Relaxed structures from a DFT study of atomic F adsorbed on bare Ir(111)

They can include metastable forms and reference structures, such as a clean host or a free molecule. Learned potentials proposed many of the starting structures, and made any amorphous part.

A slab (FIr64), relaxed in rev-vdW-DF2 with the first 32 atoms held:
65
Lattice="10.9141 0 0 -5.4571 9.4519 0 0 0 24.156" pbc="T T F"
Ir 0 1.575 5.033
Ir 2.729 1.575 5.033
Ir 5.457 1.575 5.033
Ir 8.186 1.575 5.033
Ir -1.364 3.938 5.033
Ir 1.364 3.938 5.033
Ir 4.092 3.938 5.033
Ir 6.821 3.938 5.033
Ir -2.729 6.302 5.033
Ir 0 6.302 5.033
Ir 2.729 6.302 5.033
Ir 5.457 6.302 5.033
Ir -4.092 8.664 5.033
Ir -1.364 8.664 5.033
Ir 1.364 8.664 5.033
Ir 4.092 8.664 5.033
Ir 1.364 0.788 7.26
Ir 4.092 0.788 7.26
Ir 6.821 0.788 7.26
Ir 9.55 0.788 7.26
Ir 0 3.15 7.26
Ir 2.729 3.15 7.26
Ir 5.457 3.15 7.26
Ir 8.186 3.15 7.26
Ir -1.364 5.514 7.26
Ir 1.364 5.514 7.26
Ir 4.092 5.514 7.26
Ir 6.821 5.514 7.26
Ir -2.729 7.877 7.26
Ir 0 7.877 7.26
Ir 2.729 7.877 7.26
Ir 5.457 7.877 7.26
Ir 6.822 2.362 9.448
Ir -2.725 4.724 9.447
Ir 0.004 4.721 9.449
Ir 5.461 4.721 9.447
Ir -4.086 7.089 9.447
Ir -1.363 7.089 9.448
Ir 2.731 0.016 9.484
Ir 5.458 0 9.454
Ir -1.358 2.362 9.45
Ir 1.382 2.353 9.484
Ir 4.08 2.353 9.484
Ir 2.732 4.722 9.452
Ir 1.368 7.088 9.45
Ir 4.096 7.087 9.45
Ir 2.731 9.45 9.45
Ir -5.452 9.451 9.452
Ir -0.026 1.568 11.635
Ir 5.488 1.57 11.634
Ir 8.188 1.575 11.638
Ir -1.364 3.938 11.637
Ir 6.823 3.939 11.637
Ir 1.357 3.965 11.635
Ir 4.103 3.96 11.632
Ir -2.728 6.299 11.637
Ir 0 6.299 11.638
Ir 2.733 6.302 11.639
Ir 5.462 6.298 11.638
Ir -4.106 8.645 11.632
Ir -1.345 8.639 11.634
Ir 1.369 8.662 11.64
Ir 4.094 8.661 11.639
Ir 2.735 1.572 11.703
F 2.715 1.584 13.661

A slab (FIr64), relaxed in vdW-DF2 with the first 32 atoms held:
65
Lattice="11.2731 0 0 -5.6365 9.7628 0 0 0 24.9504" pbc="T T F"
Ir 0 1.627 5.198
Ir 2.818 1.627 5.198
Ir 5.637 1.627 5.198
Ir 8.455 1.627 5.198
Ir -1.409 4.068 5.198
Ir 1.409 4.068 5.198
Ir 4.227 4.068 5.198
Ir 7.045 4.068 5.198
Ir -2.818 6.509 5.198
Ir 0 6.509 5.198
Ir 2.818 6.509 5.198
Ir 5.637 6.509 5.198
Ir -4.227 8.949 5.198
Ir -1.409 8.949 5.198
Ir 1.409 8.949 5.198
Ir 4.227 8.949 5.198
Ir 1.409 0.814 7.499
Ir 4.227 0.814 7.499
Ir 7.045 0.814 7.499
Ir 9.864 0.814 7.499
Ir 0 3.254 7.499
Ir 2.818 3.254 7.499
Ir 5.637 3.254 7.499
Ir 8.455 3.254 7.499
Ir -1.409 5.695 7.499
Ir 1.409 5.695 7.499
Ir 4.227 5.695 7.499
Ir 7.045 5.695 7.499
Ir -2.818 8.136 7.499
Ir 0 8.136 7.499
Ir 2.818 8.136 7.499
Ir 5.637 8.136 7.499
Ir 0.004 0 9.758
Ir 2.82 0.023 9.798
Ir 5.635 0.001 9.761
Ir -1.403 2.441 9.755
Ir 1.428 2.43 9.798
Ir 4.208 2.428 9.798
Ir 7.043 2.441 9.753
Ir -2.817 4.881 9.751
Ir 0.003 4.877 9.754
Ir 2.82 4.878 9.758
Ir 5.637 4.876 9.75
Ir -4.222 7.325 9.75
Ir -1.411 7.325 9.753
Ir 1.412 7.322 9.755
Ir 4.229 7.321 9.756
Ir 2.818 9.761 9.755
Ir -0.036 1.62 12.015
Ir 5.679 1.623 12.014
Ir 8.457 1.627 12.019
Ir -1.409 4.068 12.017
Ir 1.397 4.103 12.015
Ir 4.243 4.098 12.012
Ir 7.048 4.069 12.018
Ir -2.818 6.506 12.018
Ir 0 6.505 12.019
Ir 2.823 6.509 12.02
Ir 5.643 6.504 12.02
Ir -4.245 8.921 12.012
Ir -1.384 8.914 12.014
Ir 1.416 8.945 12.022
Ir 4.229 8.944 12.02
Ir 2.824 1.624 12.092
F 2.806 1.635 14.095

A slab (FIr64), relaxed in RPBE with the first 32 atoms held:
65
Lattice="10.9911 0 0 -5.4956 9.5186 0 0 0 24.3264" pbc="T T F"
Ir 0 1.586 5.068
Ir 2.748 1.586 5.068
Ir 5.496 1.586 5.068
Ir 8.244 1.586 5.068
Ir -1.373 3.966 5.068
Ir 1.373 3.966 5.068
Ir 4.121 3.966 5.068
Ir 6.869 3.966 5.068
Ir -2.748 6.346 5.068
Ir 0 6.346 5.068
Ir 2.748 6.346 5.068
Ir 5.496 6.346 5.068
Ir -4.121 8.725 5.068
Ir -1.373 8.725 5.068
Ir 1.373 8.725 5.068
Ir 4.121 8.725 5.068
Ir 1.373 0.794 7.311
Ir 4.121 0.794 7.311
Ir 6.869 0.794 7.311
Ir 9.617 0.794 7.311
Ir 0 3.173 7.311
Ir 2.748 3.173 7.311
Ir 5.496 3.173 7.311
Ir 8.244 3.173 7.311
Ir -1.373 5.553 7.311
Ir 1.373 5.553 7.311
Ir 4.121 5.553 7.311
Ir 6.869 5.553 7.311
Ir -2.748 7.932 7.311
Ir 0 7.932 7.311
Ir 2.748 7.932 7.311
Ir 5.496 7.932 7.311
Ir 5.497 -0.001 9.519
Ir -1.366 2.378 9.516
Ir 6.871 2.378 9.514
Ir -2.743 4.757 9.512
Ir 0.005 4.754 9.515
Ir 2.753 4.755 9.517
Ir 5.5 4.753 9.512
Ir -4.114 7.139 9.512
Ir -1.372 7.139 9.514
Ir 1.379 7.137 9.516
Ir 4.126 7.137 9.516
Ir -5.489 9.517 9.517
Ir 2.751 9.515 9.516
Ir 2.752 0.017 9.551
Ir 1.393 2.368 9.552
Ir 4.108 2.368 9.551
Ir -0.027 1.578 11.715
Ir 5.53 1.581 11.714
Ir 8.246 1.586 11.719
Ir -1.373 3.966 11.718
Ir 1.367 3.994 11.715
Ir 4.134 3.989 11.712
Ir 6.873 3.966 11.719
Ir -2.746 6.342 11.719
Ir 0.001 6.343 11.719
Ir 2.753 6.346 11.72
Ir 5.501 6.342 11.72
Ir -4.135 8.703 11.712
Ir -1.352 8.698 11.714
Ir 1.38 8.722 11.721
Ir 4.124 8.721 11.72
Ir 2.755 1.582 11.796
F 2.736 1.594 13.773
